Relaxed structures from a DFT study of these cases:
- a 2-atom Al cluster on Si(111), with one H on each top Si atom
- a single Al adatom on Si(111), with one H on each top Si atom
- a 3-atom Al cluster on Si(111), with one H on each top Si atom
- a 4-atom Al cluster on Si(111), with one H on each top Si atom
- a 5-atom Al cluster on Si(111), with one H on each top Si atom
- a 6-atom Al cluster on Si(111), with one H on each top Si atom

They can include metastable forms and reference structures, such as a clean host or a free molecule. Learned potentials proposed many of the starting structures, and made any amorphous part.

A slab (AlH18Si54, net moment 1 μB), relaxed in r2SCAN+rVV10 with the first 27 atoms held:
73
Lattice="11.531 0 0 -5.7655 9.9861 0 0 0 28.5" pbc="T T F"
H 1.922 1.11 2
H 5.766 1.11 2
H 9.609 1.11 2
H 0 4.438 2
H 3.844 4.438 2
H 7.687 4.438 2
H -1.922 7.767 2
H 1.922 7.767 2
H 5.766 7.767 2
Si 1.922 1.11 3.496
Si 5.766 1.11 3.496
Si 9.609 1.11 3.496
Si 0 4.438 3.496
Si 3.844 4.438 3.496
Si 7.687 4.438 3.496
Si -1.922 7.767 3.496
Si 1.922 7.767 3.496
Si 5.766 7.767 3.496
Si 0 0 4.28
Si 3.844 0 4.28
Si 7.687 0 4.28
Si -1.922 3.329 4.28
Si 1.922 3.329 4.28
Si 5.766 3.329 4.28
Si -3.844 6.657 4.28
Si 0 6.657 4.28
Si 3.844 6.657 4.28
Si 3.84 0 6.634
Si 7.683 0.003 6.641
Si 1.917 3.331 6.622
Si 5.764 3.331 6.634
Si 9.604 3.33 6.632
Si -0.004 6.66 6.632
Si 3.843 6.663 6.632
Si 7.685 6.658 6.634
Si 5.76 9.983 6.632
Si -0.003 2.22 7.407
Si 3.834 2.225 7.407
Si 7.681 2.227 7.439
Si -1.927 5.55 7.429
Si 1.919 5.549 7.407
Si 5.76 5.552 7.427
Si -3.85 8.878 7.427
Si -0.011 8.878 7.437
Si 3.839 8.879 7.439
Si -0.008 2.219 9.753
Si 3.812 2.235 9.754
Si 7.676 2.227 9.803
Si -1.926 5.548 9.786
Si 1.915 5.549 9.754
Si 5.753 5.553 9.782
Si -3.856 8.883 9.782
Si -0.016 8.881 9.801
Si 3.83 8.884 9.804
Si 1.904 1.119 10.539
Si 5.739 1.124 10.529
Si -0.004 4.438 10.541
Si 3.826 4.446 10.539
Si 9.6 1.124 10.561
Si 7.674 4.452 10.559
Si -1.942 7.769 10.558
Si 1.904 7.764 10.552
Si 5.754 7.772 10.556
H 1.904 1.135 12.035
H 5.558 1.217 12.041
H 0.007 4.431 12.037
H 3.812 4.438 12.035
H 9.748 1.231 12.058
H 7.667 4.459 12.056
H 1.878 7.586 12.054
H -1.952 7.771 12.055
H 5.758 7.769 12.053
Al 7.483 0.056 12.65

A slab (AlH18Si54, net moment 1 μB), relaxed in r2SCAN+rVV10 with the first 27 atoms held:
73
Lattice="11.531 0 0 -5.7655 9.9861 0 0 0 28.5" pbc="T T F"
H 1.922 1.11 2
H 5.766 1.11 2
H 9.609 1.11 2
H 0 4.438 2
H 3.844 4.438 2
H 7.687 4.438 2
H -1.922 7.767 2
H 1.922 7.767 2
H 5.766 7.767 2
Si 1.922 1.11 3.496
Si 5.766 1.11 3.496
Si 9.609 1.11 3.496
Si 0 4.438 3.496
Si 3.844 4.438 3.496
Si 7.687 4.438 3.496
Si -1.922 7.767 3.496
Si 1.922 7.767 3.496
Si 5.766 7.767 3.496
Si 0 0 4.28
Si 3.844 0 4.28
Si 7.687 0 4.28
Si -1.922 3.329 4.28
Si 1.922 3.329 4.28
Si 5.766 3.329 4.28
Si -3.844 6.657 4.28
Si 0 6.657 4.28
Si 3.844 6.657 4.28
Si 3.845 0.004 6.632
Si 7.686 0 6.634
Si 11.528 0.003 6.633
Si 1.918 3.331 6.641
Si 5.762 3.325 6.631
Si 9.606 3.329 6.633
Si -0.001 6.659 6.633
Si 3.839 6.657 6.633
Si 7.684 6.659 6.622
Si -0.01 2.221 7.438
Si 3.842 2.221 7.434
Si 7.683 2.22 7.427
Si 5.763 5.549 7.407
Si -1.931 5.553 7.407
Si 1.915 5.555 7.441
Si -3.846 8.877 7.408
Si -0.004 8.879 7.427
Si 3.84 8.878 7.429
Si -0.014 2.227 9.802
Si 3.836 2.224 9.797
Si 7.678 2.225 9.782
Si 5.762 5.548 9.754
Si -1.946 5.561 9.753
Si 1.909 5.553 9.806
Si -3.847 8.875 9.755
Si -0.01 8.88 9.781
Si 3.841 8.877 9.785
Si 1.906 1.107 10.544
Si 7.675 4.448 10.539
Si -0.024 4.45 10.548
Si -1.936 7.771 10.539
Si 5.762 7.766 10.542
Si 5.757 1.113 10.555
Si 9.592 1.11 10.558
Si 3.838 4.451 10.552
Si 1.911 7.779 10.559
H -0.208 4.549 12.05
H 7.674 4.463 12.034
H -1.95 7.764 12.035
H 5.773 7.76 12.038
H 1.892 0.938 12.051
H 5.759 1.111 12.052
H 9.582 1.111 12.055
H 3.986 4.546 12.055
H 1.905 7.789 12.055
Al 1.846 3.322 12.636

A slab (AlH18Si54, net moment 1 μB), relaxed in r2SCAN+rVV10 with the first 27 atoms held:
73
Lattice="11.531 0 0 -5.7655 9.9861 0 0 0 28.5" pbc="T T F"
H 1.922 1.11 2
H 5.766 1.11 2
H 9.609 1.11 2
H 0 4.438 2
H 3.844 4.438 2
H 7.687 4.438 2
H -1.922 7.767 2
H 1.922 7.767 2
H 5.766 7.767 2
Si 1.922 1.11 3.496
Si 5.766 1.11 3.496
Si 9.609 1.11 3.496
Si 0 4.438 3.496
Si 3.844 4.438 3.496
Si 7.687 4.438 3.496
Si -1.922 7.767 3.496
Si 1.922 7.767 3.496
Si 5.766 7.767 3.496
Si 0 0 4.28
Si 3.844 0 4.28
Si 7.687 0 4.28
Si -1.922 3.329 4.28
Si 1.922 3.329 4.28
Si 5.766 3.329 4.28
Si -3.844 6.657 4.28
Si 0 6.657 4.28
Si 3.844 6.657 4.28
Si 0.001 0.003 6.628
Si 3.844 0 6.629
Si 7.687 0.002 6.628
Si -1.921 3.328 6.636
Si 1.92 3.327 6.629
Si 5.768 3.327 6.629
Si -3.841 6.657 6.629
Si -0.002 6.657 6.628
Si 3.843 6.658 6.611
Si 0.001 2.219 7.422
Si 3.843 2.22 7.41
Si 7.687 2.218 7.42
Si -1.921 5.548 7.42
Si 1.927 5.551 7.381
Si 5.76 5.551 7.38
Si -3.844 8.877 7.41
Si 0 8.877 7.411
Si 3.844 8.871 7.381
Si 1.945 5.564 9.719
Si 5.73 5.569 9.718
Si 3.841 8.851 9.719
Si 0.007 2.215 9.787
Si 3.843 2.223 9.759
Si 7.68 2.212 9.785
Si -1.92 5.558 9.784
Si -3.848 8.876 9.76
Si 0.002 8.875 9.761
Si 1.93 1.105 10.528
Si 5.755 1.105 10.528
Si 9.61 1.079 10.497
Si 3.839 4.443 10.506
Si 0.028 4.453 10.493
Si 7.653 4.458 10.468
Si -1.923 7.778 10.527
Si 1.926 7.766 10.506
Si 5.759 7.769 10.506
H 9.607 0.911 11.998
H 1.935 1.103 12.025
H 5.752 1.105 12.025
H 0.169 4.54 11.995
H 3.841 4.468 12.002
H 7.527 4.532 11.981
H -1.924 7.781 12.025
H 1.947 7.753 12.002
H 5.738 7.755 12.002
Al 9.535 3.389 12.425

A slab (AlH18Si54, net moment 1 μB), relaxed in r2SCAN+rVV10 with the first 27 atoms held:
73
Lattice="11.531 0 0 -5.7655 9.9861 0 0 0 28.5" pbc="T T F"
H 1.922 1.11 2
H 5.766 1.11 2
H 9.609 1.11 2
H 0 4.438 2
H 3.844 4.438 2
H 7.687 4.438 2
H -1.922 7.767 2
H 1.922 7.767 2
H 5.766 7.767 2
Si 1.922 1.11 3.496
Si 5.766 1.11 3.496
Si 9.609 1.11 3.496
Si 0 4.438 3.496
Si 3.844 4.438 3.496
Si 7.687 4.438 3.496
Si -1.922 7.767 3.496
Si 1.922 7.767 3.496
Si 5.766 7.767 3.496
Si 0 0 4.28
Si 3.844 0 4.28
Si 7.687 0 4.28
Si -1.922 3.329 4.28
Si 1.922 3.329 4.28
Si 5.766 3.329 4.28
Si -3.844 6.657 4.28
Si 0 6.657 4.28
Si 3.844 6.657 4.28
Si 7.69 -0.001 6.634
Si 1.921 3.329 6.61
Si 5.768 3.327 6.628
Si 9.608 3.328 6.627
Si -3.844 6.657 6.628
Si 0 6.659 6.627
Si 3.844 6.66 6.628
Si -1.92 9.984 6.628
Si 5.763 9.984 6.628
Si 0.005 2.222 7.381
Si 3.839 2.222 7.38
Si 7.69 2.219 7.417
Si -1.922 5.548 7.409
Si 1.922 5.541 7.38
Si 5.765 5.547 7.408
Si -3.844 8.877 7.409
Si 0.001 8.875 7.416
Si 3.846 8.876 7.423
Si 0.02 2.233 9.718
Si 3.807 2.239 9.718
Si 1.919 5.517 9.717
Si 7.692 2.229 9.779
Si -1.92 5.546 9.757
Si 5.762 5.546 9.756
Si -3.845 8.88 9.757
Si -0.008 8.867 9.778
Si 3.85 8.873 9.787
Si 1.916 1.113 10.504
Si 5.733 1.129 10.456
Si 9.635 1.123 10.499
Si 0.003 4.434 10.503
Si 3.838 4.439 10.504
Si 7.686 4.448 10.523
Si 1.924 7.733 10.488
Si -1.932 7.762 10.523
Si 5.774 7.761 10.525
H 1.919 1.135 12
H 5.622 1.188 11.974
H 9.777 1.211 11.999
H 0.025 4.423 11.999
H 3.819 4.426 12
H 7.686 4.449 12.02
H 1.915 7.573 11.991
H -1.931 7.761 12.02
H 5.782 7.756 12.022
Al 7.566 0.024 12.417

A slab (AlH18Si54, net moment 0.9 μB), relaxed in PBEsol with the first 27 atoms held:
73
Lattice="11.531 0 0 -5.7655 9.9861 0 0 0 28.5" pbc="T T F"
H 1.922 1.11 2
H 5.766 1.11 2
H 9.609 1.11 2
H 0 4.438 2
H 3.844 4.438 2
H 7.687 4.438 2
H -1.922 7.767 2
H 1.922 7.767 2
H 5.766 7.767 2
Si 1.922 1.11 3.496
Si 5.766 1.11 3.496
Si 9.609 1.11 3.496
Si 0 4.438 3.496
Si 3.844 4.438 3.496
Si 7.687 4.438 3.496
Si -1.922 7.767 3.496
Si 1.922 7.767 3.496
Si 5.766 7.767 3.496
Si 0 0 4.28
Si 3.844 0 4.28
Si 7.687 0 4.28
Si -1.922 3.329 4.28
Si 1.922 3.329 4.28
Si 5.766 3.329 4.28
Si -3.844 6.657 4.28
Si 0 6.657 4.28
Si 3.844 6.657 4.28
Si 0.004 0.006 6.627
Si 3.844 0 6.626
Si 7.683 0.006 6.627
Si -1.922 3.329 6.633
Si 1.918 3.322 6.627
Si 5.769 3.322 6.627
Si -3.836 6.658 6.627
Si -0.007 6.657 6.627
Si 3.844 6.657 6.594
Si 1.928 5.552 7.34
Si 5.759 5.552 7.341
Si 3.844 8.869 7.34
Si -0.004 2.222 7.415
Si 3.844 2.218 7.399
Si 7.692 2.222 7.415
Si -1.922 5.543 7.415
Si -3.842 8.877 7.399
Si -0.001 8.877 7.399
Si 3.844 2.219 9.745
Si 1.985 5.584 9.665
Si 5.701 5.585 9.665
Si 3.844 8.803 9.665
Si -3.844 8.877 9.745
Si 0 8.876 9.745
Si 0.006 2.216 9.781
Si 7.682 2.216 9.78
Si -1.922 5.554 9.78
Si 9.609 1.017 10.429
Si 0.08 4.485 10.429
Si 7.607 4.485 10.428
Si 1.933 1.103 10.517
Si 5.755 1.103 10.517
Si 3.843 4.44 10.482
Si -1.922 7.779 10.517
Si 1.923 7.766 10.482
Si 5.764 7.767 10.481
H 9.609 0.885 11.946
H 0.194 4.551 11.946
H 7.494 4.55 11.946
H 1.935 1.102 12.026
H 5.752 1.102 12.025
Al 9.607 3.33 11.992
H 3.843 4.494 11.988
H 1.97 7.74 11.988
H 5.717 7.74 11.988
H -1.922 7.782 12.025

A slab (AlH18Si54, net moment 0.5 μB), relaxed in rev-vdW-DF2 with the first 27 atoms held:
73
Lattice="11.531 0 0 -5.7655 9.9861 0 0 0 28.5" pbc="T T F"
H 1.922 1.11 2
H 5.766 1.11 2
H 9.609 1.11 2
H 0 4.438 2
H 3.844 4.438 2
H 7.687 4.438 2
H -1.922 7.767 2
H 1.922 7.767 2
H 5.766 7.767 2
Si 1.922 1.11 3.496
Si 5.766 1.11 3.496
Si 9.609 1.11 3.496
Si 0 4.438 3.496
Si 3.844 4.438 3.496
Si 7.687 4.438 3.496
Si -1.922 7.767 3.496
Si 1.922 7.767 3.496
Si 5.766 7.767 3.496
Si 0 0 4.28
Si 3.844 0 4.28
Si 7.687 0 4.28
Si -1.922 3.329 4.28
Si 1.922 3.329 4.28
Si 5.766 3.329 4.28
Si -3.844 6.657 4.28
Si 0 6.657 4.28
Si 3.844 6.657 4.28
Si 0 0.003 6.636
Si 3.844 0 6.638
Si 7.687 0.002 6.636
Si -1.922 3.329 6.642
Si 1.92 3.327 6.636
Si 5.767 3.328 6.636
Si -3.842 6.656 6.636
Si -0.002 6.656 6.636
Si 3.843 6.658 6.62
Si 0 2.219 7.43
Si 3.844 2.219 7.425
Si 7.686 2.219 7.43
Si -1.922 5.549 7.43
Si 1.926 5.551 7.394
Si 5.76 5.551 7.393
Si -3.844 8.877 7.425
Si 0 8.877 7.426
Si 3.844 8.872 7.394
Si 1.953 5.567 9.74
Si 5.729 5.569 9.738
Si 3.843 8.841 9.74
Si 0.008 2.215 9.8
Si 3.843 2.223 9.782
Si 7.679 2.216 9.8
Si -1.923 5.556 9.799
Si -3.847 8.875 9.783
Si 0.003 8.875 9.784
Si 9.608 1.077 10.503
Si 3.842 4.445 10.538
Si 0.029 4.456 10.501
Si 7.653 4.458 10.493
Si 1.927 7.765 10.539
Si 5.759 7.766 10.538
Si 1.931 1.105 10.557
Si 5.757 1.106 10.557
Si -1.923 7.777 10.557
H 9.606 0.939 12.022
H 0.143 4.527 12.021
H 3.844 4.473 12.045
H 7.536 4.526 12.014
H 1.951 7.751 12.046
H 5.736 7.75 12.045
H 1.928 1.107 12.065
H 5.759 1.109 12.065
H -1.924 7.774 12.065
Al 9.588 3.347 12.495

A slab (Al2H18Si54), relaxed in r2SCAN+rVV10 with the first 27 atoms held:
74
Lattice="11.531 0 0 -5.7655 9.9861 0 0 0 28.5" pbc="T T F"
H 1.922 1.11 2
H 5.766 1.11 2
H 9.609 1.11 2
H 0 4.438 2
H 3.844 4.438 2
H 7.687 4.438 2
H -1.922 7.767 2
H 1.922 7.767 2
H 5.766 7.767 2
Si 1.922 1.11 3.496
Si 5.766 1.11 3.496
Si 9.609 1.11 3.496
Si 0 4.438 3.496
Si 3.844 4.438 3.496
Si 7.687 4.438 3.496
Si -1.922 7.767 3.496
Si 1.922 7.767 3.496
Si 5.766 7.767 3.496
Si 0 0 4.28
Si 3.844 0 4.28
Si 7.687 0 4.28
Si -1.922 3.329 4.28
Si 1.922 3.329 4.28
Si 5.766 3.329 4.28
Si -3.844 6.657 4.28
Si 0 6.657 4.28
Si 3.844 6.657 4.28
Si -0.001 0.003 6.635
Si -1.922 3.334 6.629
Si 1.918 3.328 6.633
Si 5.763 3.33 6.63
Si -3.85 6.668 6.635
Si -0.002 6.656 6.633
Si 3.839 6.657 6.636
Si -1.927 9.984 6.634
Si 1.92 9.984 6.633
Si -0.008 2.223 7.428
Si 3.841 2.221 7.418
Si 7.686 2.224 7.412
Si 1.916 5.546 7.433
Si 5.761 5.549 7.427
Si -1.932 5.554 7.418
Si -3.85 8.884 7.444
Si -0.006 8.876 7.424
Si 3.841 8.879 7.429
Si 0.023 2.214 9.783
Si 3.806 2.191 9.774
Si 7.679 2.233 9.762
Si 1.902 5.545 9.793
Si -1.934 5.558 9.769
Si 5.758 5.55 9.785
Si -3.847 8.915 9.804
Si -0.009 8.869 9.778
Si 3.838 8.877 9.787
Si 5.763 1.109 10.525
Si 9.6 1.123 10.527
Si -0.029 4.439 10.55
Si 3.828 4.425 10.535
Si 7.68 4.445 10.545
Si -1.939 7.773 10.553
Si 1.913 7.769 10.554
Si 5.762 7.775 10.558
Si 1.904 1.115 10.686
H 5.812 1.105 12.023
H 9.573 1.129 12.031
H 3.829 4.402 12.046
H 7.682 4.435 12.041
H -0.065 4.474 12.043
H -1.924 7.761 12.049
H 1.907 7.775 12.049
H 5.735 7.748 12.054
Al 3.086 1.923 12.975
H 1.453 2.685 12.951
Al 0.779 1.013 13.113

A slab (Al2H18Si54, net moment 0.5 μB), relaxed in r2SCAN+rVV10 with the first 27 atoms held:
74
Lattice="11.531 0 0 -5.7655 9.9861 0 0 0 28.5" pbc="T T F"
H 1.922 1.11 2
H 5.766 1.11 2
H 9.609 1.11 2
H 0 4.438 2
H 3.844 4.438 2
H 7.687 4.438 2
H -1.922 7.767 2
H 1.922 7.767 2
H 5.766 7.767 2
Si 1.922 1.11 3.496
Si 5.766 1.11 3.496
Si 9.609 1.11 3.496
Si 0 4.438 3.496
Si 3.844 4.438 3.496
Si 7.687 4.438 3.496
Si -1.922 7.767 3.496
Si 1.922 7.767 3.496
Si 5.766 7.767 3.496
Si 0 0 4.28
Si 3.844 0 4.28
Si 7.687 0 4.28
Si -1.922 3.329 4.28
Si 1.922 3.329 4.28
Si 5.766 3.329 4.28
Si -3.844 6.657 4.28
Si 0 6.657 4.28
Si 3.844 6.657 4.28
Si 3.84 0.004 6.618
Si 7.699 0.007 6.65
Si 1.922 3.329 6.613
Si 5.768 3.321 6.629
Si 9.599 3.322 6.635
Si -3.843 6.658 6.624
Si 0.003 6.651 6.617
Si 3.838 6.663 6.629
Si 5.754 9.982 6.635
Si 0.002 2.221 7.377
Si 3.84 2.223 7.391
Si -1.921 5.548 7.397
Si 1.923 5.542 7.391
Si 5.76 5.545 7.378
Si -3.844 8.878 7.398
Si -0.003 8.873 7.371
Si 7.683 2.223 7.469
Si 3.843 8.87 7.468
Si 0.032 2.239 9.711
Si 3.82 2.24 9.735
Si 1.926 5.518 9.735
Si 5.764 5.55 9.711
Si -1.907 5.565 9.74
Si -3.825 8.882 9.741
Si -0.014 8.865 9.708
Si 7.688 2.279 9.885
Si 3.888 8.849 9.882
Si 1.921 1.112 10.509
Si 5.729 1.084 10.455
Si 9.64 1.127 10.5
Si 0.001 4.438 10.509
Si 3.857 4.447 10.514
Si 7.684 4.527 10.53
Si 1.884 7.746 10.469
Si 5.834 7.724 10.53
Si -1.917 7.771 10.508
H 1.913 1.125 12.005
H 5.644 1.066 11.984
H 9.94 1.263 12.005
H 0.008 4.424 12.004
H 3.857 4.447 12.01
H 7.667 4.673 12.015
H 5.951 7.633 12.015
H 1.819 7.674 11.991
H -1.894 7.784 12.004
Al 7.639 1.526 12.535
Al 3.244 9.223 12.56

A slab (Al2H18Si54), relaxed in r2SCAN+rVV10 with the first 27 atoms held:
74
Lattice="11.531 0 0 -5.7655 9.9861 0 0 0 28.5" pbc="T T F"
H 1.922 1.11 2
H 5.766 1.11 2
H 9.609 1.11 2
H 0 4.438 2
H 3.844 4.438 2
H 7.687 4.438 2
H -1.922 7.767 2
H 1.922 7.767 2
H 5.766 7.767 2
Si 1.922 1.11 3.496
Si 5.766 1.11 3.496
Si 9.609 1.11 3.496
Si 0 4.438 3.496
Si 3.844 4.438 3.496
Si 7.687 4.438 3.496
Si -1.922 7.767 3.496
Si 1.922 7.767 3.496
Si 5.766 7.767 3.496
Si 0 0 4.28
Si 3.844 0 4.28
Si 7.687 0 4.28
Si -1.922 3.329 4.28
Si 1.922 3.329 4.28
Si 5.766 3.329 4.28
Si -3.844 6.657 4.28
Si 0 6.657 4.28
Si 3.844 6.657 4.28
Si 0.006 0.004 6.624
Si 3.848 0.004 6.622
Si 1.916 3.342 6.633
Si 5.765 3.325 6.627
Si 9.606 3.327 6.632
Si -3.841 6.653 6.627
Si 0.004 6.66 6.632
Si 3.842 6.65 6.628
Si 1.919 9.983 6.628
Si -0.002 2.219 7.418
Si 3.835 2.223 7.401
Si 7.685 2.213 7.419
Si -1.917 5.547 7.415
Si 5.767 5.543 7.409
Si 1.921 5.558 7.443
Si -3.837 8.878 7.394
Si -0.003 8.878 7.419
Si 3.85 8.874 7.388
Si 3.837 2.225 9.745
Si 3.818 8.829 9.737
Si -3.834 8.878 9.738
Si 0.009 2.216 9.775
Si 7.666 2.21 9.775
Si -1.915 5.542 9.767
Si 5.769 5.529 9.757
Si 1.932 5.586 9.804
Si 0.03 8.865 9.771
Si 1.93 1.101 10.519
Si 5.738 1.103 10.525
Si 9.6 1.08 10.476
Si 0.009 4.441 10.538
Si 3.842 4.435 10.531
Si 7.695 4.433 10.529
Si -1.916 7.767 10.509
Si 5.783 7.755 10.49
Si 1.916 7.777 10.676
H 9.594 0.994 12.003
H 1.938 1.09 12.015
H 5.692 1.15 12.017
H -0.019 4.422 12.034
H 3.869 4.413 12.026
H 7.69 4.436 12.024
H 5.837 7.749 11.987
H -1.952 7.769 12.008
Al 3.235 8.844 12.78
H 1.584 9.524 12.794
Al 0.987 7.85 13.175

A slab (Al2H18Si54), relaxed in PBEsol with the first 27 atoms held:
74
Lattice="11.531 0 0 -5.7655 9.9861 0 0 0 28.5" pbc="T T F"
H 1.922 1.11 2
H 5.766 1.11 2
H 9.609 1.11 2
H 0 4.438 2
H 3.844 4.438 2
H 7.687 4.438 2
H -1.922 7.767 2
H 1.922 7.767 2
H 5.766 7.767 2
Si 1.922 1.11 3.496
Si 5.766 1.11 3.496
Si 9.609 1.11 3.496
Si 0 4.438 3.496
Si 3.844 4.438 3.496
Si 7.687 4.438 3.496
Si -1.922 7.767 3.496
Si 1.922 7.767 3.496
Si 5.766 7.767 3.496
Si 0 0 4.28
Si 3.844 0 4.28
Si 7.687 0 4.28
Si -1.922 3.329 4.28
Si 1.922 3.329 4.28
Si 5.766 3.329 4.28
Si -3.844 6.657 4.28
Si 0 6.657 4.28
Si 3.844 6.657 4.28
Si 3.837 0.007 6.614
Si 7.69 0.002 6.642
Si 1.924 3.33 6.609
Si 5.768 3.324 6.627
Si 9.6 3.325 6.634
Si 0.003 6.648 6.614
Si -3.841 6.659 6.622
Si 3.84 6.662 6.627
Si 5.757 9.981 6.634
Si 0.007 2.223 7.367
Si 3.84 2.224 7.381
Si 7.681 2.219 7.448
Si -1.919 5.548 7.391
Si 1.925 5.542 7.381
Si 5.764 5.547 7.379
Si -3.842 8.879 7.391
Si -0.008 8.871 7.351
Si 3.84 8.872 7.448
Si 0.046 2.246 9.698
Si 3.832 2.245 9.722
Si 1.938 5.524 9.722
Si -1.896 5.57 9.731
Si 5.768 5.55 9.714
Si -3.812 8.889 9.731
Si -0.013 8.868 9.684
Si 7.706 2.291 9.848
Si 3.912 8.856 9.847
Si 5.747 1.086 10.429
Si 1.891 7.761 10.431
Si 1.935 1.113 10.491
Si 9.659 1.138 10.478
Si 0.009 4.448 10.492
Si 3.866 4.451 10.503
Si 7.698 4.527 10.522
Si 5.845 7.733 10.522
Si -1.905 7.778 10.49
H 1.928 1.129 11.999
H 5.66 1.09 11.972
H 9.939 1.278 11.993
H 0.019 4.434 11.999
H 3.861 4.448 12.01
H 7.686 4.635 12.023
H 1.85 7.685 11.973
H 5.934 7.668 12.022
H -1.874 7.796 11.997
Al 7.63 1.52 12.47
Al 3.213 9.185 12.471

A slab (Al2H18Si54), relaxed in rev-vdW-DF2 with the first 27 atoms held:
74
Lattice="11.531 0 0 -5.7655 9.9861 0 0 0 28.5" pbc="T T F"
H 1.922 1.11 2
H 5.766 1.11 2
H 9.609 1.11 2
H 0 4.438 2
H 3.844 4.438 2
H 7.687 4.438 2
H -1.922 7.767 2
H 1.922 7.767 2
H 5.766 7.767 2
Si 1.922 1.11 3.496
Si 5.766 1.11 3.496
Si 9.609 1.11 3.496
Si 0 4.438 3.496
Si 3.844 4.438 3.496
Si 7.687 4.438 3.496
Si -1.922 7.767 3.496
Si 1.922 7.767 3.496
Si 5.766 7.767 3.496
Si 0 0 4.28
Si 3.844 0 4.28
Si 7.687 0 4.28
Si -1.922 3.329 4.28
Si 1.922 3.329 4.28
Si 5.766 3.329 4.28
Si -3.844 6.657 4.28
Si 0 6.657 4.28
Si 3.844 6.657 4.28
Si 3.839 0.009 6.622
Si 1.923 3.329 6.62
Si 5.771 3.322 6.639
Si 9.601 3.324 6.645
Si -3.84 6.659 6.632
Si 0.004 6.65 6.624
Si 3.841 6.665 6.64
Si 5.757 9.98 6.646
Si 7.695 0.004 6.656
Si 0.006 2.222 7.394
Si 3.84 2.225 7.405
Si -1.917 5.549 7.414
Si 1.924 5.542 7.404
Si 5.764 5.546 7.4
Si -3.84 8.88 7.412
Si -0.008 8.873 7.376
Si 7.684 2.219 7.484
Si 3.843 8.872 7.486
Si 0.031 2.238 9.735
Si 5.77 5.546 9.742
Si -0.012 8.875 9.718
Si 3.83 2.243 9.755
Si 1.936 5.526 9.755
Si -1.897 5.566 9.764
Si -3.811 8.889 9.761
Si 7.7 2.272 9.899
Si 3.908 8.86 9.905
Si 1.929 1.115 10.534
Si 5.739 1.086 10.494
Si 0.01 4.443 10.535
Si 3.864 4.45 10.546
Si -1.904 7.777 10.534
Si 1.886 7.762 10.483
Si 9.65 1.134 10.562
Si 7.697 4.519 10.563
Si 5.85 7.729 10.561
H 1.923 1.127 12.041
H 5.618 1.081 12.023
H 0.019 4.43 12.042
H 1.826 7.656 12.017
H -1.873 7.796 12.04
H 9.943 1.344 12.057
H 3.863 4.448 12.053
H 7.684 4.662 12.057
H 5.976 7.649 12.054
Al 3.193 9.118 12.62
Al 7.637 1.5 12.654

A slab (Al3H18Si54, net moment 1 μB), relaxed in r2SCAN+rVV10 with the first 27 atoms held:
75
Lattice="11.531 0 0 -5.7655 9.9861 0 0 0 28.5" pbc="T T F"
H 1.922 1.11 2
H 5.766 1.11 2
H 9.609 1.11 2
H 0 4.438 2
H 3.844 4.438 2
H 7.687 4.438 2
H -1.922 7.767 2
H 1.922 7.767 2
H 5.766 7.767 2
Si 1.922 1.11 3.496
Si 5.766 1.11 3.496
Si 9.609 1.11 3.496
Si 0 4.438 3.496
Si 3.844 4.438 3.496
Si 7.687 4.438 3.496
Si -1.922 7.767 3.496
Si 1.922 7.767 3.496
Si 5.766 7.767 3.496
Si 0 0 4.28
Si 3.844 0 4.28
Si 7.687 0 4.28
Si -1.922 3.329 4.28
Si 1.922 3.329 4.28
Si 5.766 3.329 4.28
Si -3.844 6.657 4.28
Si 0 6.657 4.28
Si 3.844 6.657 4.28
Si 0 0 6.625
Si 7.69 0.017 6.637
Si 1.914 3.334 6.615
Si 5.775 3.333 6.646
Si 9.597 3.321 6.634
Si 0.002 6.66 6.611
Si 3.859 6.651 6.637
Si 7.675 6.65 6.635
Si -1.921 9.976 6.615
Si -0.002 2.222 7.396
Si 3.836 2.215 7.357
Si -1.917 5.55 7.377
Si 1.922 5.554 7.388
Si -3.842 8.873 7.398
Si 0.005 8.874 7.39
Si 3.843 8.876 7.405
Si 7.683 2.224 7.487
Si 5.766 5.541 7.487
Si 0.007 2.225 9.739
Si 3.807 2.198 9.692
Si -1.899 5.561 9.71
Si 1.901 5.572 9.731
Si 0.01 8.848 9.734
Si -3.835 8.879 9.741
Si 3.852 8.881 9.751
Si 7.703 2.211 9.923
Si 5.769 5.565 9.921
Si 1.913 1.105 10.506
Si 5.706 1.089 10.455
Si 0.001 4.441 10.506
Si 3.795 4.398 10.452
Si -1.919 7.765 10.507
Si 1.938 7.776 10.529
Si 9.66 1.09 10.562
Si 7.744 4.47 10.567
Si 5.774 7.821 10.562
H 5.521 0.995 11.998
H 9.808 1.032 12.045
H 1.942 1.123 12.002
H 3.614 4.314 11.993
H -0.006 4.453 12.002
H 7.984 4.614 12.047
H -1.913 7.752 12.003
H 1.919 7.762 12.023
H 5.795 7.974 12.046
Al 6.839 2.259 12.682
Al 5.379 4.785 12.685
Al 4.691 2.7 14.038
